Relaxed structures from a DFT study of a free-standing (001) film of 8 cation layers cut from tetragonal (P42/nmc) HfO2; indexed on a 3.6 × 3.6 × 5.2 Å cell, with 2 × (O replaced by 2 F) on each face per 25 Å² cell

They can include metastable forms, forms that only their symmetry keeps from distorting, and reference structures, such as a clean host or a free molecule. Many lattices were held, and may come from another functional. Learned potentials proposed many of the starting structures, and made any amorphous part.

A film (8 F, 16 Hf and 28 O atoms), relaxed in r2SCAN+rVV10:
52
Lattice="5.0421 0 0 0 5.0421 0 0 0 34.3" pbc="T T F"
F 1.12 3.838 7.021
F 1.623 1.265 7.092
F 4.255 0.688 7.79
O 3.547 3.222 7.817
Hf 0.243 2.428 8.186
Hf 2.493 4.808 8.333
O 1.063 3.741 9.549
O 1.43 1.238 9.609
F 4.157 1.975 10.07
O 3.419 4.498 10.145
Hf 0.127 0.17 10.948
Hf 2.372 2.755 10.973
O 1.432 1.433 12.233
O 1.097 3.939 12.174
O 4.041 0.866 12.446
O 3.53 3.361 12.489
Hf 5.013 2.415 13.575
Hf 2.568 4.964 13.561
O 1.412 3.54 14.726
O 1.133 1.018 14.768
O 3.646 1.324 14.836
O 3.93 3.847 14.857
Hf 2.523 2.494 16.085
Hf 0.004 5.009 16.096
O 1.074 3.782 17.335
O 3.987 1.152 17.381
O 1.463 1.269 17.357
O 3.585 3.669 17.396
Hf 0.005 2.485 18.616
Hf 2.528 5.008 18.616
O 1.062 1.192 19.873
O 3.581 1.244 19.881
O 1.469 3.711 19.86
O 3.993 3.763 19.891
Hf 2.526 2.489 21.147
Hf 0.002 5.011 21.15
O 1.475 1.217 22.408
O 3.996 1.234 22.411
O 1.054 3.736 22.401
O 3.573 3.753 22.416
Hf 0.004 2.489 23.672
Hf 2.523 5.009 23.673
O 3.569 1.167 24.958
O 1.047 1.283 24.956
O 3.999 3.687 24.96
O 1.477 3.804 24.953
Hf 2.524 2.488 26.219
Hf 0.001 5.009 26.22
F 1.619 0.931 27.276
F 4.139 1.521 27.278
F 0.908 3.452 27.275
F 3.428 4.042 27.279

A film (8 F, 16 Hf and 28 O atoms), relaxed in r2SCAN+rVV10:
52
Lattice="5.0421 0 0 0 5.0421 0 0 0 33.9" pbc="T T F"
F 4.125 0.974 7.024
F 1.604 1.567 7.024
F 3.419 3.495 7.024
F 0.898 4.088 7.023
Hf 2.511 0.01 8.082
Hf 5.032 2.531 8.082
O 1.04 1.202 9.342
O 3.561 1.34 9.342
O 1.462 3.723 9.341
O 3.983 3.861 9.342
Hf 5.032 0.01 10.629
Hf 2.511 2.531 10.629
O 3.981 1.245 11.897
O 1.46 1.297 11.898
O 1.042 3.817 11.896
O 3.563 3.765 11.898
Hf 2.511 0.01 13.155
Hf 5.032 2.531 13.155
O 1.041 1.259 14.418
O 3.562 1.283 14.417
O 1.46 3.779 14.416
O 3.981 3.804 14.418
Hf 5.032 0.011 15.686
Hf 2.511 2.532 15.686
O 3.983 1.271 16.949
O 1.04 3.794 16.949
O 1.462 1.273 16.951
O 3.56 3.791 16.951
Hf 2.511 0.011 18.214
Hf 5.032 2.533 18.214
O 1.041 1.282 19.483
O 3.562 1.262 19.481
O 1.46 3.803 19.482
O 3.981 3.783 19.482
Hf 5.031 0.012 20.745
Hf 2.51 2.532 20.745
O 1.458 1.247 22.004
O 3.979 1.296 22.002
O 1.04 3.768 22.002
O 3.561 3.817 22.004
Hf 2.509 0.011 23.271
Hf 5.03 2.533 23.271
O 3.558 1.204 24.557
O 1.036 1.34 24.558
O 3.98 3.724 24.558
O 1.459 3.861 24.557
Hf 5.029 0.011 25.818
Hf 2.508 2.531 25.818
F 1.6 0.975 26.877
F 4.121 1.567 26.877
F 0.893 3.495 26.876
F 3.415 4.088 26.876

A film (8 F, 16 Hf and 28 O atoms), relaxed in r2SCAN+rVV10:
52
Lattice="5.0421 0 0 0 5.0421 0 0 0 34.2" pbc="T T F"
F 1.152 3.715 6.994
O 1.745 1.196 7.184
F 3.665 3.14 7.534
F 4.263 0.52 7.691
Hf 0.388 2.174 8.116
Hf 2.435 4.748 8.247
O 1.164 3.493 9.515
O 1.42 0.993 9.689
F 4.07 1.77 9.8
O 3.525 4.244 9.961
Hf 0.039 0.008 10.917
Hf 2.49 2.613 10.97
O 3.8 1.072 12.14
O 1.258 3.947 12.102
O 1.295 1.44 12.261
O 3.734 3.572 12.353
Hf 5.034 2.479 13.497
Hf 2.547 5.037 13.459
O 1.352 3.588 14.637
O 3.689 1.409 14.667
O 1.198 1.072 14.78
O 3.839 3.929 14.816
Hf 2.515 2.518 16
Hf 0.003 5.03 16.014
O 3.952 1.181 17.239
O 1.092 3.824 17.227
O 1.441 1.334 17.338
O 3.597 3.672 17.355
Hf 5.04 2.507 18.54
Hf 2.522 5.032 18.533
O 1.454 3.72 19.748
O 1.067 1.215 19.833
O 3.588 1.296 19.755
O 3.978 3.8 19.84
Hf 2.521 2.513 21.061
Hf 5.041 5.034 21.079
O 3.988 1.265 22.306
O 1.053 3.76 22.304
O 1.472 1.254 22.357
O 3.568 3.771 22.36
Hf 5.041 2.515 23.591
Hf 2.521 5.036 23.597
O 3.568 1.203 24.864
O 1.04 1.314 24.892
O 4.001 3.716 24.893
O 1.472 3.828 24.864
Hf 2.52 2.516 26.137
Hf 5.041 5.037 26.146
F 1.618 0.962 27.206
F 4.133 1.549 27.193
F 0.907 3.483 27.194
F 3.422 4.07 27.206
